Relaxed point defects in CoO (P63mc)

Each is one defect in a periodic cell, named by the atoms that it adds and removes. Nearby atoms may have rearranged, and its site needn't be the most stable one. Unless it was free, the lattice is the bulk crystal's, which may come from another functional.

One O vacancy (Co32O31), relaxed in r2SCAN+U:
63
Lattice="6.481 -5.6311 5.2329 6.481 5.6311 5.2329 -6.481 5.6311 5.2329" pbc="T T T"
O 1.609 -0.878 1.965
Co 1.463 1.034 2.511
O 1.624 0.95 4.502
O -0.007 3.754 4.505
O 3.231 -1.876 4.566
O 4.867 0.921 4.573
O -3.258 3.76 4.582
O 3.248 3.76 4.581
Co 4.862 -0.96 5.203
Co 1.62 -0.915 5.188
Co 0.004 1.882 5.154
Co 3.241 1.869 5.189
Co -4.88 4.707 5.205
Co -1.616 4.687 5.19
Co 1.605 4.686 5.187
Co 4.869 4.707 5.206
Co 6.491 -3.759 5.43
O -0.004 1.871 7.149
O 4.905 -0.978 7.197
O 8.064 -0.979 7.204
O 1.64 -0.927 7.187
O 3.244 1.871 7.188
O 6.478 1.889 7.193
O -1.606 4.678 7.186
O 1.618 4.678 7.184
O 4.879 4.752 7.198
O -3.29 7.49 7.199
O -0.003 7.501 7.196
O 3.284 7.489 7.204
Co 6.481 -2.053 7.748
Co 5.012 6.664 7.747
Co 3.258 -1.885 7.822
Co 4.869 0.915 7.814
Co 8.089 0.919 7.816
Co 1.606 0.955 7.838
Co 0.006 3.727 7.841
Co -3.256 3.772 7.805
Co 3.263 3.767 7.804
Co 6.486 3.774 7.824
Co -1.642 6.561 7.812
Co 1.636 6.56 7.815
O 4.869 6.579 9.739
O 4.859 0.941 9.808
O 8.118 0.941 9.81
O 1.58 0.969 9.838
O 11.4 0.972 9.843
O -0.002 3.69 9.842
O 3.24 3.757 9.799
O 6.476 3.761 9.815
O 1.626 6.552 9.809
O -0.006 9.382 9.798
Co 3.233 1.881 10.438
Co 6.488 1.878 10.436
Co 9.744 1.882 10.441
Co 1.61 4.67 10.442
Co 4.853 4.714 10.424
Co 0.005 7.502 10.431
Co 3.251 7.499 10.423
O 4.853 4.705 12.423
O 3.232 7.505 12.423
Co 6.488 3.761 13.037
Co 3.234 3.747 13.054
Co 4.868 6.586 13.074
